Relaxed structures: Fm-3m NaF(100) on Pnnm FeSe2(001)

8 cells of NaF(100) on 3 of FeSe2(001), with [01-3] along [110]; the film is strained by +4.0% and −4.3% in the plane and +0.3% along its normal. The learned potential PET-MAD placed the film on the substrate, for up to three pairs of terminations. DFT then relaxed up to 6 Å on each side of the interface, with the rest of the substrate held and the rest of the film rigid, and the same atoms of each slab alone.

The interface (64 F, 39 Fe, 64 Na and 78 Se atoms), relaxed in r2SCAN+rVV10:
245
Lattice="4.7704 5.745 0 -9.5407 5.745 0 0 0 53.76" pbc="T T F"
Se 0.958 2.055 6.668
Se -5.728 3.684 6.662
Se -0.958 3.684 6.662
Se -3.813 7.8 6.668
Se 0.958 7.8 6.668
Se -5.728 9.429 6.662
Fe -4.77 5.743 6.957
Fe 0 5.743 6.957
Fe -4.77 11.488 6.957
Fe -2.384 2.871 8.45
Se -8.148 4.964 8.515
Se -3.377 4.964 8.515
Se 1.393 4.964 8.515
Se -6.162 6.523 8.518
Se -1.391 6.523 8.518
Se 3.379 6.523 8.518
Fe -7.154 8.616 8.45
Fe -2.384 8.616 8.45
Se 1.018 2.126 10.248
Se -5.79 3.62 10.248
Se -1.019 3.62 10.248
Se -3.752 7.871 10.248
Se 1.018 7.871 10.248
Se -5.79 9.364 10.248
Fe -9.537 5.744 10.264
Fe -4.767 5.744 10.264
Fe 0.003 5.744 10.264
Fe -2.385 2.873 12.041
Fe 2.385 2.873 12.041
Se -8.174 4.995 12.041
Se -3.403 4.995 12.041
Se 1.367 4.995 12.041
Se -6.137 6.495 12.041
Se -1.367 6.495 12.041
Se 3.403 6.495 12.041
Fe -2.385 8.617 12.041
Fe 0 0 13.826
Se 1.018 2.122 13.826
Se -5.788 3.623 13.826
Se -1.018 3.623 13.826
Fe -4.77 5.745 13.826
Fe 0 5.745 13.826
Se -3.752 7.867 13.826
Se 1.018 7.867 13.826
Se -5.788 9.368 13.826
Fe -2.385 2.873 15.612
Fe 2.385 2.873 15.612
Se -8.174 4.995 15.612
Se -3.403 4.995 15.612
Se 1.367 4.995 15.612
Se -6.137 6.495 15.612
Se -1.367 6.495 15.612
Se 3.403 6.495 15.612
Fe -2.385 8.617 15.612
Fe 0 0 17.398
Se 1.018 2.122 17.398
Se -5.788 3.623 17.398
Se -1.018 3.623 17.398
Fe -4.77 5.745 17.398
Fe 0 5.745 17.398
Se -3.752 7.867 17.398
Se 1.018 7.867 17.398
Se -5.788 9.368 17.398
Fe -2.385 2.873 19.184
Fe 2.385 2.873 19.184
Se -8.174 4.995 19.184
Se -3.403 4.995 19.184
Se 1.367 4.995 19.184
Se -6.137 6.495 19.184
Se -1.367 6.495 19.184
Se 3.403 6.495 19.184
Fe -2.385 8.617 19.184
Fe 0 0 20.97
Se 1.018 2.122 20.97
Se -5.788 3.623 20.97
Se -1.018 3.623 20.97
Fe -4.77 5.745 20.97
Fe 0 5.745 20.97
Se -3.752 7.867 20.97
Se 1.018 7.867 20.97
Se -5.788 9.368 20.97
Fe -2.385 2.873 22.756
Fe 2.385 2.873 22.756
Se -8.174 4.995 22.756
Se -3.403 4.995 22.756
Se 1.367 4.995 22.756
Se -6.137 6.495 22.756
Se -1.367 6.495 22.756
Se 3.403 6.495 22.756
Fe -2.385 8.617 22.756
Se 1.031 2.125 24.547
Se -5.789 3.621 24.547
Se -1.028 3.621 24.546
Fe -9.533 5.748 24.515
Fe -4.774 5.748 24.533
Fe -0.004 5.742 24.516
Se -3.75 7.87 24.545
Se 1.017 7.872 24.545
Se -5.786 9.364 24.545
Fe -2.391 2.875 26.337
Se -8.142 4.985 26.265
Se -3.436 4.984 26.336
Se 1.377 4.965 26.258
Se -6.107 6.514 26.329
Se -1.399 6.501 26.264
Se 3.402 6.531 26.259
Fe -7.145 8.618 26.345
Fe -2.385 8.614 26.334
Fe 0.014 0.019 27.829
Fe -0.003 5.729 27.828
Fe -4.801 5.76 28.031
Se 0.994 2.088 28.138
Se -0.979 3.659 28.138
Se 0.971 7.807 28.135
Se -3.784 7.876 28.137
Se -5.734 9.449 28.134
Se -5.752 3.596 28.16
F -5.383 6.023 29.965
Na -2.272 2.317 31.05
Na -7.624 6.642 30.95
Na -4.596 8.131 31
Na -1.714 9.336 31.022
F -0.21 1.525 31.136
Na 0.726 3.688 31.107
Na 3.684 5.131 31.123
Na -3.403 5.172 31.117
F 1.604 5.851 31.099
F -3.701 10.258 31.076
F -4.357 3.109 31.236
F -1.337 4.489 31.228
Na -0.446 6.618 31.183
F -2.563 7.268 31.224
F -6.708 8.692 31.242
Na -0.157 1.568 33.383
F -2.251 2.286 33.419
Na -4.33 3.014 33.444
F 0.73 3.722 33.435
Na -1.362 4.443 33.437
F -3.48 5.187 33.418
F 3.718 5.152 33.424
Na 1.63 5.877 33.396
F -7.581 6.58 33.35
Na -2.54 7.325 33.44
F -4.639 8.004 33.378
Na -6.726 8.753 33.435
F -1.644 9.523 33.378
Na -3.741 10.2 33.367
Na -5.532 5.893 33.533
F -0.453 6.618 33.46
F -0.157 1.573 35.703
Na -2.246 2.286 35.701
F -4.336 3.024 35.721
Na 0.732 3.731 35.706
F -1.359 4.45 35.721
Na -3.436 5.168 35.723
Na 3.715 5.169 35.701
F -5.53 5.89 35.739
F 1.631 5.882 35.714
Na -7.625 6.602 35.701
Na -0.452 6.601 35.719
F -2.547 7.327 35.715
Na -4.629 8.054 35.707
F -6.718 8.745 35.714
Na -1.654 9.472 35.708
F -3.734 10.193 35.69
Na -0.16 1.577 38.003
F -2.248 2.295 38.003
Na -4.335 3.013 38.003
F 0.734 3.731 38.003
Na -1.353 4.449 38.003
F -3.44 5.168 38.003
F 3.715 5.168 38.003
Na -5.527 5.886 38.003
Na 1.628 5.886 38.003
F -7.614 6.604 38.003
F -0.459 6.604 38.003
Na -2.546 7.322 38.003
F -4.633 8.04 38.003
Na -6.72 8.758 38.003
F -1.651 9.476 38.003
Na -3.738 10.194 38.003
F -0.16 1.577 40.283
Na -2.248 2.295 40.283
F -4.335 3.013 40.283
Na 0.734 3.731 40.283
F -1.353 4.449 40.283
Na -3.44 5.168 40.283
Na 3.715 5.168 40.283
F -5.527 5.886 40.283
F 1.628 5.886 40.283
Na -7.614 6.604 40.283
Na -0.459 6.604 40.283
F -2.546 7.322 40.283
Na -4.633 8.04 40.283
F -6.72 8.758 40.283
Na -1.651 9.476 40.283
F -3.738 10.194 40.283
Na -0.16 1.577 42.563
F -2.248 2.295 42.563
Na -4.335 3.013 42.563
F 0.734 3.731 42.563
Na -1.353 4.449 42.563
F -3.44 5.168 42.563
F 3.715 5.168 42.563
Na -5.527 5.886 42.563
Na 1.628 5.886 42.563
F -7.614 6.604 42.563
F -0.459 6.604 42.563
Na -2.546 7.322 42.563
F -4.633 8.04 42.563
Na -6.72 8.758 42.563
F -1.651 9.476 42.563
Na -3.738 10.194 42.563
F -0.154 1.58 44.852
Na -2.243 2.3 44.858
F -4.329 3.016 44.852
Na 0.739 3.736 44.858
F -1.347 4.452 44.852
Na -3.435 5.173 44.858
Na 3.72 5.173 44.858
F -5.521 5.888 44.852
F 1.634 5.888 44.852
Na -7.609 6.609 44.858
Na -0.454 6.609 44.858
F -2.54 7.324 44.852
Na -4.628 8.045 44.858
F -6.714 8.761 44.852
Na -1.646 9.481 44.858
F -3.732 10.197 44.852
Na -0.16 1.576 47.134
Na -4.334 3.013 47.134
Na -1.352 4.449 47.134
Na -5.526 5.885 47.134
Na 1.629 5.885 47.134
Na -2.545 7.321 47.134
Na -6.719 8.758 47.134
Na -3.737 10.194 47.134
F -2.246 2.295 47.17
F 0.735 3.731 47.17
F -3.439 5.168 47.17
F 3.717 5.168 47.17
F -7.613 6.604 47.17
F -0.457 6.604 47.17
F -4.631 8.04 47.17
F -1.65 9.476 47.17

The strained slab of Fm-3m NaF(100) alone (64 F and 64 Na atoms), relaxed in r2SCAN+rVV10:
128
Lattice="4.7704 5.745 0 -9.5407 5.745 0 0 0 30.24" pbc="T T F"
F -0.153 1.579 7.103
Na -2.241 2.297 7.118
F -4.327 3.016 7.103
Na 0.741 3.733 7.12
F -1.346 4.451 7.102
Na -3.432 5.17 7.12
Na 3.724 5.171 7.121
F -5.519 5.888 7.103
F 1.636 5.888 7.103
Na -7.607 6.605 7.119
Na -0.452 6.606 7.119
F -2.538 7.324 7.103
Na -4.626 8.042 7.118
F -6.713 8.76 7.103
Na -1.642 9.48 7.12
F -3.731 10.196 7.103
Na -0.153 1.578 9.4
F -2.24 2.297 9.405
Na -4.327 3.015 9.4
F 0.741 3.734 9.405
Na -1.346 4.451 9.401
F -3.433 5.17 9.405
F 3.723 5.17 9.405
Na -5.519 5.89 9.402
Na 1.635 5.888 9.401
F -7.607 6.606 9.405
F -0.452 6.606 9.405
Na -2.539 7.324 9.4
F -4.626 8.043 9.404
Na -6.714 8.759 9.401
F -1.644 9.479 9.405
Na -3.732 10.195 9.401
F -0.153 1.58 11.696
Na -2.241 2.297 11.696
F -4.326 3.017 11.696
Na 0.741 3.734 11.696
F -1.345 4.453 11.696
Na -3.432 5.171 11.697
Na 3.722 5.171 11.697
F -5.519 5.89 11.696
F 1.636 5.889 11.696
Na -7.607 6.606 11.696
Na -0.451 6.606 11.696
F -2.538 7.326 11.696
Na -4.626 8.044 11.697
F -6.712 8.762 11.696
Na -1.643 9.48 11.697
F -3.731 10.198 11.696
Na -0.152 1.582 13.987
F -2.24 2.3 13.987
Na -4.327 3.018 13.987
F 0.742 3.736 13.987
Na -1.345 4.454 13.987
F -3.432 5.172 13.987
F 3.723 5.172 13.987
Na -5.519 5.89 13.987
Na 1.636 5.89 13.987
F -7.606 6.608 13.987
F -0.451 6.608 13.987
Na -2.538 7.326 13.987
F -4.625 8.044 13.987
Na -6.712 8.763 13.987
F -1.643 9.481 13.987
Na -3.73 10.199 13.987
F -0.152 1.582 16.267
Na -2.24 2.3 16.267
F -4.327 3.018 16.267
Na 0.742 3.736 16.267
F -1.345 4.454 16.267
Na -3.432 5.172 16.267
Na 3.723 5.172 16.267
F -5.519 5.89 16.267
F 1.636 5.89 16.267
Na -7.606 6.608 16.267
Na -0.451 6.608 16.267
F -2.538 7.326 16.267
Na -4.625 8.044 16.267
F -6.712 8.763 16.267
Na -1.643 9.481 16.267
F -3.73 10.199 16.267
Na -0.152 1.582 18.547
F -2.24 2.3 18.547
Na -4.327 3.018 18.547
F 0.742 3.736 18.547
Na -1.345 4.454 18.547
F -3.432 5.172 18.547
F 3.723 5.172 18.547
Na -5.519 5.89 18.547
Na 1.636 5.89 18.547
F -7.606 6.608 18.547
F -0.451 6.608 18.547
Na -2.538 7.326 18.547
F -4.625 8.044 18.547
Na -6.712 8.763 18.547
F -1.643 9.481 18.547
Na -3.73 10.199 18.547
F -0.147 1.584 20.837
Na -2.235 2.305 20.842
F -4.321 3.02 20.837
Na 0.747 3.741 20.842
F -1.339 4.457 20.837
Na -3.427 5.177 20.842
Na 3.728 5.177 20.842
F -5.513 5.893 20.837
F 1.642 5.893 20.837
Na -7.601 6.613 20.842
Na -0.446 6.613 20.842
F -2.532 7.329 20.837
Na -4.62 8.05 20.842
F -6.706 8.765 20.837
Na -1.638 9.486 20.842
F -3.724 10.201 20.837
Na -0.152 1.581 23.118
Na -4.326 3.017 23.118
Na -1.344 4.453 23.118
Na -5.518 5.89 23.118
Na 1.637 5.89 23.118
Na -2.537 7.326 23.118
Na -6.711 8.762 23.118
Na -3.729 10.198 23.118
F -2.238 2.3 23.154
F 0.743 3.736 23.154
F -3.431 5.172 23.154
F 3.725 5.172 23.154
F -7.605 6.608 23.154
F -0.449 6.608 23.154
F -4.623 8.045 23.154
F -1.642 9.481 23.154
